Relaxed structures from a DFT study of a Ga dangling bond (backed by three N) near the interface of SiO2 on the polar faces of Al0.25Ga0.75N

They can include metastable forms and reference structures, such as a clean host or a free molecule. Learned potentials proposed many of the starting structures, and made any amorphous part.

A periodic cell (Al20Ga59H5N75O73Si33, charge +1), relaxed in HSE06:
265
Lattice="11.4786 0 0 -0.4415 11.4701 0 0.8757 -0.6175 24.9292" pbc="T T T"
N 8.504 7.179 0.496
N 2.311 8.837 0.466
N 4.632 11.068 0.607
N 9.414 4.159 0.707
N 3.303 5.717 0.745
N 0.172 6.445 0.732
N 5.43 7.934 0.709
N 6.247 4.894 0.766
N 1.896 0.417 0.888
N 7.234 1.907 0.889
N 1.046 3.395 0.875
N 10.768 9.566 0.86
N 7.794 10.322 0.864
N 10.382 1.135 0.95
N 4.144 2.696 0.974
Ga 10.303 7.715 1.239
Ga 4.103 9.304 1.225
Ga 3.757 0.85 1.329
Ga 8.038 5.411 1.256
Ga 1.932 7.036 1.282
Ga 7.23 8.512 1.313
Al 1.066 10.067 1.289
Ga 6.803 0.086 1.359
Ga 9.023 2.395 1.418
Ga 2.799 3.975 1.445
Ga 11.165 4.7 1.356
Al 5.028 6.175 1.39
Al 9.498 10.856 1.445
Al 0.604 1.656 1.471
Ga 5.919 3.173 1.516
N 10.287 7.726 3.224
N 4.12 9.234 3.234
N 1.116 9.988 3.213
N 6.788 0.093 3.315
N 3.741 0.862 3.308
N 0.641 1.65 3.339
N 11.184 4.695 3.307
N 8.049 5.456 3.253
N 5.018 6.224 3.296
N 1.985 7.019 3.277
N 7.173 8.488 3.267
N 9.458 10.798 3.322
N 8.987 2.411 3.366
N 5.921 3.21 3.433
N 2.821 4.003 3.385
Ga 1.964 0.331 3.879
Ga 10.337 1.127 3.929
Ga 9.403 4.216 3.928
Al 6.335 4.983 3.922
Al 3.275 5.756 3.919
Ga 0.176 6.489 3.877
Ga 8.527 7.228 3.896
Al 5.437 7.997 3.865
Al 2.398 8.767 3.887
Ga 10.797 9.505 3.863
Ga 7.674 10.278 3.915
Ga 4.589 11.025 3.921
Ga 7.224 1.876 3.971
Ga 4.135 2.661 3.958
Ga 1.043 3.442 3.957
N 1.954 0.346 5.833
N 6.344 4.982 5.824
N 3.247 5.762 5.836
N 5.432 8.036 5.784
N 2.42 8.749 5.821
N 10.792 9.519 5.818
N 10.336 1.117 5.872
N 7.208 1.845 5.913
N 4.128 2.659 5.913
N 1.012 3.45 5.901
N 9.456 4.222 5.882
N 0.199 6.461 5.861
N 8.54 7.255 5.856
N 7.64 10.316 5.88
N 4.615 11.015 5.894
Al 11.194 4.708 6.447
Al 1.937 6.997 6.415
Al 4.159 9.262 6.448
Ga 9.448 10.785 6.445
Al 6.783 0.092 6.481
Ga 3.715 0.84 6.474
Ga 0.63 1.621 6.465
Ga 9 2.403 6.452
Ga 5.921 3.195 6.478
Ga 2.794 3.966 6.46
Ga 8.098 5.475 6.513
Ga 5.036 6.261 6.485
Ga 10.318 7.754 6.46
Ga 7.193 8.517 6.492
Ga 1.07 10.039 6.455
N 11.194 4.679 8.343
N 1.94 6.98 8.329
N 6.781 0.114 8.384
N 3.692 0.888 8.438
N 0.666 1.579 8.425
N 8.999 2.39 8.377
N 5.89 3.236 8.443
N 2.823 3.93 8.441
N 10.297 7.781 8.414
N 4.197 9.238 8.368
N 1.084 10.106 8.428
N 9.459 10.77 8.388
N 8.053 5.455 8.472
N 5.086 6.26 8.495
N 7.154 8.49 8.463
Al 4.157 2.664 8.902
Ga 0.129 6.475 8.94
Ga 2.4 8.781 8.915
Ga 10.321 1.099 8.97
Ga 7.233 1.913 9.011
Ga 1.006 3.386 8.99
Ga 9.424 4.171 9.009
Ga 3.3 5.739 8.968
Ga 7.681 10.288 8.996
Ga 4.584 11.045 9.019
Al 1.979 0.373 9.053
Al 6.343 4.96 9.126
Ga 8.532 7.252 9.102
Al 5.448 8.023 9.145
Ga 10.798 9.547 9.081
N 4.126 2.719 10.772
N 10.326 1.122 10.875
N 9.459 4.107 10.921
N 0.175 6.488 10.869
N 2.383 8.693 10.852
N 7.718 10.299 10.917
N 2.022 0.399 11.011
N 7.277 1.921 10.966
N 1.011 3.312 11.019
N 3.225 5.743 11.025
N 8.553 7.254 11.047
N 4.555 11.027 11.011
N 6.335 4.936 11.092
N 5.362 8.083 11.143
N 10.854 9.589 11.087
Ga 2.77 3.925 11.207
Al 1.882 6.976 11.182
Ga 6.82 0.114 11.508
Ga 3.832 0.986 11.53
Al 9.047 2.372 11.546
Ga 11.194 4.696 11.539
Ga 9.452 10.836 11.55
Al 0.564 1.513 11.571
Ga 5.872 3.09 11.579
Ga 8.187 5.417 11.65
Ga 1.203 10.056 11.599
Ga 10.346 7.754 11.744
Ga 7.24 8.556 11.685
Al 3.963 9.342 11.65
Ga 5.026 6.235 11.802
O 5.042 1.986 12.998
O 2.661 9.766 13.097
O 11.721 0.934 13.182
O 9.337 2.138 13.233
O 6.941 -0.029 13.281
O 11.402 5.125 13.277
H 10.563 7.84 13.264
O 8.714 5.245 13.359
O 7.5 8.945 13.454
O 4.962 5.997 13.61
O 9.076 11.047 13.721
Si 10.3 1.078 13.955
Si 7.482 10.438 14.039
Si 10.086 5.227 14.196
O 3.263 7.69 14.549
Si 5.156 2.273 14.619
Si 2.987 9.27 14.668
O 6.343 3.395 14.758
Si 4.095 6.34 14.927
O 4.381 10.024 14.896
O 3.655 2.752 15.008
O 2.921 5.221 15.122
O 10.142 3.989 15.221
O 10.079 6.54 15.171
O 5.506 1.011 15.541
O 10.618 1.448 15.488
O 6.89 10.52 15.552
O 1.123 3.228 15.691
Si 2.646 3.762 15.777
O 1.877 9.511 15.811
Si 5.334 10.919 15.849
O 7.725 5.577 15.859
Si 11.038 2.94 16.021
Si 7.096 4.065 16.049
O 4.967 6.541 16.311
Si 8.92 6.651 16.277
O 8.62 8.248 16.509
O 10.913 9.621 16.634
O 8.11 3.001 16.716
O 5.901 4.262 17.123
Si 0.956 9.363 17.161
O 3.009 3.826 17.321
Si 9.464 9.369 17.341
O 4.852 10.559 17.335
O 10.583 3.041 17.579
Si 5.553 5.751 17.648
O 8.612 10.724 17.612
O 9.428 6.147 17.726
O 1.069 7.908 17.907
Si 9.023 2.95 18.067
O 1.422 10.512 18.223
O 6.887 6.274 18.457
Si 3.116 4.592 18.723
O 4.37 5.621 18.728
O 9.864 8.89 18.837
Si 8.457 0.009 18.941
O 8.824 1.568 18.85
O 1.803 5.507 18.949
Si 8.39 5.763 18.909
Si 4.914 10.974 18.899
O 6.889 -0.138 19.148
O 4.489 0.86 19.115
O 8.526 4.149 19.05
Si 1.362 7.031 19.268
O 3.368 3.387 19.75
Si 1.677 -0.408 19.753
O 4.427 9.691 19.777
O 2.104 1.135 19.969
O 2.59 7.762 20.015
Si 3.582 1.823 20.068
Si 9.942 9.822 20.171
O 11.181 10.845 20.166
O 8.877 6.479 20.266
O 11.55 6.861 20.253
O 8.654 10.772 20.25
Si 3.252 9.062 20.709
O 2.122 10.213 20.795
Si 10.16 7.105 21.038
O 10.024 8.698 21.307
O 4.343 1.894 21.488
O 5.792 -0.244 22.102
O 3.635 8.633 22.233
O 10.075 6.451 22.548
Si 5.248 1.173 22.595
O 5.365 4.209 23.248
O 6.142 8.645 23.194
O 11.483 4.297 23.31
O 1.56 7.318 23.281
O 10.219 1.926 23.406
O 6.44 1.952 23.374
O 8.79 4.11 23.417
O 2.769 4.705 23.372
O 7.398 6.261 23.416
O 1.56 0.875 23.534
Ga 6.03 10.387 23.535
O 8.216 -0.561 23.6
O 4.68 6.62 23.575
O 8.738 8.331 23.587
Si 2.716 8.375 23.563
O 4.137 0.675 23.745
Ga 7.026 3.721 23.736
Ga 1.209 5.575 23.702
Si 8.957 6.744 23.682
O 2.047 9.867 23.695
O 10.348 10.348 23.651
Si 10.221 3.469 23.818
Ga 11.292 0.593 23.894
Si 4.217 5.083 23.871
Si 6.155 7.241 23.861
Si 8.876 9.855 24.022
Si 2.738 -0.05 24.056
H 8.074 1.261 24.794
H 1.951 2.76 24.78
H 11.589 9.047 24.77
H 5.111 2.114 24.89

A periodic cell (Al20Ga59H5N75O73Si33, net moment 1 μB), relaxed in HSE06:
265
Lattice="11.4786 0 0 -0.4415 11.4701 0 0.8757 -0.6175 24.9292" pbc="T T T"
N 8.499 7.178 0.495
N 2.305 8.837 0.458
N 4.627 11.065 0.601
N 9.408 4.157 0.697
N 3.299 5.715 0.733
N 0.167 6.444 0.721
N 5.426 7.933 0.701
N 6.244 4.892 0.756
N 1.889 0.414 0.878
N 10.376 1.133 0.942
N 7.229 1.904 0.881
N 1.039 3.392 0.863
N 10.762 9.565 0.855
N 7.789 10.321 0.858
N 4.139 2.693 0.964
Ga 10.299 7.713 1.242
Ga 4.098 9.301 1.226
Ga 3.751 0.848 1.327
Ga 8.033 5.408 1.258
Ga 1.927 7.033 1.279
Ga 7.225 8.511 1.315
Al 1.06 10.064 1.29
Ga 6.798 0.084 1.361
Ga 9.017 2.393 1.418
Ga 2.793 3.971 1.437
Ga 11.159 4.698 1.351
Al 5.024 6.172 1.386
Al 9.492 10.855 1.446
Al 0.598 1.653 1.467
Ga 5.914 3.17 1.511
N 8.042 5.452 3.247
N 10.281 7.722 3.22
N 4.113 9.229 3.227
N 1.11 9.985 3.207
N 6.781 0.09 3.31
N 3.734 0.857 3.297
N 0.634 1.646 3.329
N 11.176 4.692 3.295
N 5.013 6.22 3.285
N 1.979 7.016 3.264
N 7.166 8.486 3.263
N 9.451 10.796 3.318
N 8.981 2.408 3.36
N 5.916 3.208 3.421
N 2.815 4 3.369
Ga 1.957 0.329 3.882
Ga 10.332 1.125 3.934
Ga 9.398 4.213 3.931
Al 6.327 4.979 3.925
Al 3.269 5.752 3.915
Ga 0.171 6.484 3.881
Ga 8.52 7.224 3.899
Al 5.43 7.991 3.869
Al 2.391 8.761 3.888
Ga 10.79 9.502 3.866
Ga 7.667 10.276 3.92
Ga 4.581 11.022 3.924
Ga 7.217 1.875 3.974
Ga 4.129 2.658 3.953
Ga 1.037 3.439 3.952
N 1.946 0.343 5.826
N 6.334 4.977 5.819
N 3.241 5.759 5.816
N 5.423 8.029 5.78
N 2.412 8.742 5.815
N 10.783 9.514 5.814
N 10.329 1.115 5.869
N 7.2 1.841 5.908
N 4.121 2.653 5.892
N 1.003 3.446 5.882
N 9.45 4.218 5.877
N 0.194 6.454 5.854
N 8.532 7.25 5.851
N 7.632 10.312 5.877
N 4.606 11.011 5.888
Al 1.936 6.985 6.424
Ga 9.44 10.783 6.449
Al 6.774 0.089 6.485
Ga 3.706 0.843 6.479
Ga 0.626 1.625 6.475
Ga 8.991 2.4 6.458
Ga 5.906 3.191 6.487
Ga 2.788 3.962 6.458
Al 11.193 4.699 6.457
Ga 8.089 5.467 6.518
Ga 5.019 6.251 6.501
Ga 10.312 7.746 6.461
Ga 7.183 8.51 6.497
Al 4.151 9.257 6.451
Ga 1.064 10.035 6.456
N 11.196 4.668 8.342
N 1.939 6.963 8.327
N 6.769 0.109 8.38
N 3.68 0.886 8.432
N 0.661 1.582 8.419
N 8.989 2.386 8.376
N 5.877 3.231 8.439
N 2.82 3.922 8.394
N 10.287 7.772 8.408
N 4.188 9.234 8.364
N 1.076 10.096 8.42
N 9.449 10.769 8.386
N 8.047 5.447 8.469
N 5.07 6.248 8.494
N 7.143 8.484 8.461
Al 4.127 2.678 8.933
Ga 0.127 6.465 8.94
Ga 2.391 8.763 8.912
Al 1.965 0.37 9.046
Ga 10.321 1.104 8.972
Ga 7.218 1.912 9.018
Ga 1.046 3.392 9.045
Ga 9.427 4.167 9.017
Ga 3.287 5.686 9.032
Ga 7.667 10.285 8.999
Ga 4.569 11.044 9.023
Al 6.331 4.954 9.13
Ga 8.523 7.243 9.103
Al 5.432 8.01 9.147
Ga 10.787 9.539 9.074
N 4.108 2.72 10.769
N 2.367 8.69 10.847
N 10.312 1.117 10.874
N 9.444 4.108 10.927
N 0.165 6.488 10.864
N 7.702 10.294 10.917
N 1.999 0.386 10.996
N 7.268 1.916 10.966
N 1 3.308 11.001
N 3.217 5.729 11.022
N 8.543 7.246 11.044
N 4.538 11.023 11.011
N 6.326 4.934 11.09
N 5.353 8.081 11.137
N 10.836 9.58 11.073
Al 1.886 6.956 11.172
Ga 6.8 0.115 11.512
Ga 3.808 1.001 11.497
Al 9.034 2.37 11.544
Ga 11.206 4.676 11.525
Ga 9.441 10.832 11.532
Al 0.559 1.534 11.561
Ga 5.835 3.083 11.565
Al 3.95 9.334 11.646
Ga 1.185 10.05 11.566
Ga 2.772 3.883 11.691
Ga 8.169 5.409 11.654
Ga 10.34 7.74 11.735
Ga 7.225 8.545 11.68
Ga 4.986 6.219 11.791
O 5.082 1.983 13.017
O 2.682 9.729 13.104
O 11.714 0.932 13.171
O 9.324 2.134 13.235
O 6.935 -0.061 13.283
O 11.377 5.143 13.264
H 10.546 7.85 13.254
O 8.688 5.25 13.373
O 7.518 8.926 13.449
O 4.994 6.068 13.619
O 9.077 11.042 13.726
Si 10.297 1.076 13.945
Si 7.492 10.418 14.031
Si 10.072 5.234 14.187
Si 5.185 2.269 14.626
O 3.261 7.691 14.638
Si 2.996 9.271 14.68
O 6.354 3.41 14.783
Si 4.127 6.348 14.944
O 4.38 10.039 14.921
O 3.692 2.713 15.075
O 2.976 5.21 15.147
O 10.149 4 15.222
O 10.074 6.545 15.173
O 10.625 1.455 15.479
O 5.571 1.015 15.555
O 6.91 10.492 15.551
O 1.14 3.233 15.678
Si 2.672 3.75 15.776
O 1.87 9.54 15.81
O 7.733 5.576 15.893
Si 5.363 10.919 15.85
Si 11.055 2.946 16.004
Si 7.107 4.062 16.072
O 5.008 6.537 16.331
Si 8.927 6.654 16.287
O 8.621 8.25 16.526
O 10.907 9.635 16.646
O 8.128 2.998 16.731
O 5.925 4.251 17.165
Si 0.956 9.38 17.157
O 2.993 3.823 17.335
O 4.895 10.565 17.347
Si 9.46 9.376 17.351
O 10.611 3.042 17.57
O 8.602 10.727 17.631
Si 5.573 5.746 17.667
O 9.447 6.161 17.739
O 1.07 7.925 17.909
Si 9.056 2.952 18.07
O 1.421 10.525 18.226
O 6.903 6.269 18.488
Si 3.119 4.6 18.724
O 4.378 5.623 18.737
O 9.866 8.898 18.848
O 8.862 1.575 18.866
Si 8.412 5.764 18.919
Si 4.929 10.994 18.903
Si 8.465 0.024 18.959
O 1.811 5.524 18.955
O 4.485 0.87 19.108
O 8.564 4.152 19.058
O 6.895 -0.094 19.18
Si 1.372 7.048 19.267
Si 1.68 -0.396 19.754
O 3.368 3.401 19.762
O 4.441 9.71 19.784
O 2.103 1.147 19.97
O 2.603 7.782 20.008
Si 3.582 1.834 20.065
Si 9.948 9.829 20.181
O 11.186 10.853 20.176
O 8.895 6.479 20.278
O 11.566 6.877 20.262
O 8.659 10.778 20.266
Si 3.263 9.079 20.709
O 2.132 10.228 20.795
Si 10.175 7.113 21.047
O 10.035 8.705 21.316
O 4.348 1.894 21.482
O 5.788 -0.249 22.104
O 3.637 8.641 22.233
Si 5.245 1.17 22.592
O 10.087 6.458 22.558
O 5.363 4.207 23.238
O 6.145 8.642 23.184
O 11.481 4.293 23.3
O 1.562 7.316 23.268
O 10.218 1.925 23.393
O 6.437 1.951 23.368
O 8.787 4.105 23.402
O 2.767 4.708 23.358
O 7.401 6.261 23.41
O 1.553 0.872 23.522
Ga 6.026 10.383 23.539
O 8.212 -0.563 23.592
O 4.682 6.619 23.563
O 8.736 8.332 23.582
Si 2.713 8.377 23.559
O 10.342 10.348 23.642
O 4.128 0.676 23.736
Ga 7.024 3.721 23.733
Ga 1.205 5.574 23.696
Si 8.958 6.747 23.684
O 2.039 9.868 23.682
Si 10.217 3.467 23.81
Ga 11.286 0.592 23.891
Si 4.215 5.083 23.862
Si 6.155 7.24 23.856
Si 2.731 -0.051 24.049
Si 8.871 9.855 24.02
H 8.07 1.256 24.787
H 1.943 2.756 24.769
H 11.583 9.046 24.765
H 5.107 2.109 24.88

A periodic cell (Al20Ga59H5N75O73Si33, charge -1), relaxed in HSE06:
265
Lattice="11.4786 0 0 -0.4415 11.4701 0 0.8757 -0.6175 24.9292" pbc="T T T"
N 2.282 8.839 0.437
N 8.476 7.182 0.489
N 4.601 11.059 0.582
N 9.381 4.157 0.672
N 6.221 4.892 0.733
N 3.276 5.715 0.705
N 0.141 6.445 0.692
N 5.406 7.93 0.678
N 1.013 3.392 0.837
N 10.735 9.563 0.833
N 7.761 10.319 0.837
N 1.858 0.412 0.86
N 10.349 1.136 0.922
N 7.201 1.903 0.859
N 4.112 2.694 0.946
Ga 8.009 5.407 1.246
Ga 10.275 7.712 1.228
Ga 4.074 9.295 1.211
Ga 6.77 0.084 1.345
Ga 3.722 0.847 1.308
Ga 11.133 4.697 1.328
Ga 1.901 7.03 1.257
Ga 7.198 8.511 1.305
Al 1.031 10.063 1.274
Ga 8.987 2.394 1.398
Ga 2.765 3.973 1.416
Al 4.999 6.171 1.367
Al 9.465 10.855 1.425
Al 0.57 1.655 1.451
Ga 5.886 3.17 1.493
N 8.008 5.448 3.225
N 1.948 7.011 3.236
N 10.248 7.718 3.198
N 7.131 8.483 3.244
N 4.081 9.224 3.204
N 1.076 9.98 3.186
N 6.746 0.088 3.286
N 3.701 0.854 3.273
N 0.601 1.646 3.308
N 8.945 2.407 3.333
N 2.782 3.999 3.342
N 11.143 4.69 3.266
N 4.981 6.216 3.261
N 9.416 10.794 3.292
N 5.883 3.206 3.398
Ga 10.754 9.499 3.847
Ga 1.923 0.327 3.864
Ga 10.296 1.125 3.911
Ga 4.095 2.657 3.937
Ga 1.006 3.44 3.935
Ga 9.366 4.21 3.915
Al 6.293 4.976 3.912
Al 3.237 5.747 3.9
Ga 0.14 6.479 3.863
Ga 8.485 7.219 3.882
Al 5.395 7.984 3.858
Al 2.358 8.755 3.869
Ga 7.63 10.273 3.902
Ga 4.546 11.018 3.907
Ga 7.182 1.873 3.958
N 1.904 0.336 5.801
N 10.283 1.115 5.836
N 6.294 4.972 5.798
N 3.204 5.752 5.793
N 0.157 6.448 5.825
N 8.488 7.241 5.824
N 5.382 8.02 5.761
N 2.373 8.733 5.787
N 10.737 9.508 5.788
N 7.585 10.306 5.849
N 7.159 1.836 5.884
N 4.082 2.649 5.867
N 0.968 3.448 5.856
N 9.412 4.214 5.852
N 4.564 11.002 5.862
Ga 0.58 1.629 6.446
Ga 8.948 2.399 6.445
Al 11.154 4.694 6.445
Al 1.9 6.974 6.411
Ga 10.269 7.732 6.434
Al 4.11 9.247 6.436
Ga 1.022 10.023 6.428
Ga 9.391 10.784 6.42
Al 6.729 0.085 6.468
Ga 3.668 0.84 6.46
Ga 5.865 3.187 6.481
Ga 2.752 3.959 6.462
Ga 8.046 5.459 6.507
Ga 4.977 6.24 6.503
Ga 7.14 8.502 6.482
N 11.152 4.667 8.319
N 1.897 6.952 8.301
N 4.14 9.219 8.342
N 9.383 10.774 8.345
N 6.715 0.104 8.356
N 3.632 0.873 8.403
N 0.605 1.583 8.372
N 8.941 2.387 8.356
N 5.838 3.227 8.419
N 2.786 3.914 8.384
N 8.002 5.435 8.45
N 10.231 7.752 8.368
N 7.097 8.475 8.437
N 1.017 10.077 8.389
N 5.029 6.233 8.48
Ga 10.272 1.106 8.948
Ga 0.09 6.46 8.921
Ga 2.347 8.742 8.896
Al 1.901 0.37 8.968
Ga 7.17 1.906 9.018
Al 4.092 2.672 8.95
Ga 9.389 4.164 9.014
Ga 10.7 9.523 9.004
Ga 7.606 10.28 8.982
Ga 4.522 11.026 9.011
Ga 1.014 3.393 9.057
Al 6.288 4.944 9.136
Ga 3.245 5.668 9.082
Ga 8.472 7.226 9.088
Al 5.386 7.993 9.143
N 10.254 1.103 10.845
N 4.113 2.658 10.764
N 0.12 6.496 10.836
N 2.295 8.712 10.841
N 1.905 0.372 10.904
N 9.392 4.111 10.924
N 7.631 10.288 10.893
N 7.242 1.898 10.952
N 0.919 3.293 10.963
N 3.185 5.773 11.025
N 8.493 7.228 11.023
N 10.717 9.558 10.987
N 4.478 10.99 10.995
N 6.289 4.925 11.091
N 5.323 8.071 11.109
Al 1.842 6.955 11.186
Ga 1.038 10.047 11.331
Ga 3.708 0.957 11.354
Ga 6.73 0.117 11.514
Al 0.503 1.553 11.513
Al 8.995 2.365 11.528
Ga 11.182 4.665 11.498
Ga 9.363 10.833 11.497
Ga 5.791 3.068 11.581
Ga 8.124 5.398 11.673
Ga 10.283 7.721 11.702
Ga 7.176 8.531 11.657
Al 3.917 9.293 11.679
Ga 4.928 6.205 11.789
Ga 2.703 3.812 12.09
O 11.701 0.919 13.117
O 5.258 2.071 13.095
O 9.315 2.139 13.22
O 11.366 5.192 13.225
H 10.511 7.886 13.214
O 2.921 9.492 13.187
O 6.899 -0.142 13.273
O 8.689 5.281 13.394
O 7.557 8.892 13.419
O 5.028 6.203 13.63
O 9.073 11.044 13.671
Si 10.302 1.078 13.907
Si 7.511 10.382 14
Si 10.089 5.255 14.182
Si 5.324 2.308 14.687
Si 3.124 9.243 14.793
O 6.436 3.495 14.898
Si 4.261 6.334 15.034
O 3.399 7.694 15.044
O 4.412 10.14 15.087
O 3.824 2.651 15.203
O 10.23 4.012 15.21
O 3.127 5.175 15.198
O 10.123 6.557 15.189
O 10.67 1.461 15.435
O 7.012 10.464 15.545
O 5.795 1.071 15.613
O 1.234 3.212 15.65
Si 2.773 3.717 15.791
O 1.88 9.578 15.802
Si 5.501 10.971 15.914
Si 11.145 2.941 15.962
O 7.854 5.545 16.014
Si 7.225 4.036 16.192
Si 9.023 6.658 16.346
O 5.222 6.418 16.378
O 8.676 8.246 16.584
O 10.925 9.684 16.696
O 8.264 2.949 16.784
Si 0.992 9.42 17.153
O 3.024 3.82 17.372
O 6.099 4.176 17.355
Si 9.487 9.39 17.407
O 5.13 10.637 17.443
O 10.75 3.024 17.548
O 8.593 10.714 17.72
Si 5.712 5.691 17.76
O 9.58 6.199 17.798
O 1.101 7.972 17.931
Si 9.217 2.933 18.1
O 1.474 10.564 18.223
O 7.025 6.245 18.591
Si 3.182 4.626 18.734
O 4.465 5.62 18.776
O 9.049 1.572 18.936
O 9.913 8.905 18.898
Si 5.485 -0.401 18.985
O 1.893 5.578 18.954
Si 8.551 5.756 18.967
Si 8.543 0.054 19.058
O 4.534 0.908 19.142
O 8.746 4.147 19.084
Si 1.446 7.095 19.273
O 6.977 0.051 19.353
Si 1.736 -0.359 19.745
O 3.406 3.444 19.801
O 4.539 9.761 19.829
O 2.132 1.193 19.953
O 2.683 7.845 19.992
Si 3.61 1.873 20.075
Si 10.024 9.833 20.226
O 11.252 10.867 20.191
O 9.013 6.468 20.337
O 11.672 6.894 20.311
O 8.732 10.773 20.35
Si 3.333 9.133 20.716
O 2.21 10.291 20.789
Si 10.281 7.122 21.095
O 10.147 8.713 21.362
O 4.342 1.917 21.511
O 5.771 -0.243 22.108
O 3.653 8.675 22.249
Si 5.233 1.173 22.605
O 10.153 6.475 22.612
O 5.351 4.207 23.215
O 1.567 7.312 23.234
O 6.155 8.637 23.159
O 11.481 4.266 23.282
O 2.753 4.714 23.329
O 10.19 1.921 23.37
O 6.425 1.95 23.381
O 8.774 4.106 23.368
O 7.408 6.264 23.391
O 1.532 0.875 23.499
O 4.681 6.616 23.535
Si 2.698 8.386 23.546
Ga 6.004 10.371 23.533
O 8.188 -0.562 23.574
O 8.732 8.336 23.553
O 10.319 10.356 23.631
O 4.107 0.668 23.735
Ga 7.012 3.727 23.72
Ga 1.185 5.573 23.671
Si 8.962 6.755 23.68
O 2 9.867 23.663
Si 10.199 3.464 23.787
Si 4.201 5.084 23.836
Si 6.152 7.236 23.834
Ga 11.265 0.598 23.875
Si 2.703 -0.054 24.034
Si 8.849 9.858 24.002
H 1.915 2.754 24.744
H 11.557 9.043 24.743
H 8.036 1.255 24.766
H 5.084 2.114 24.864
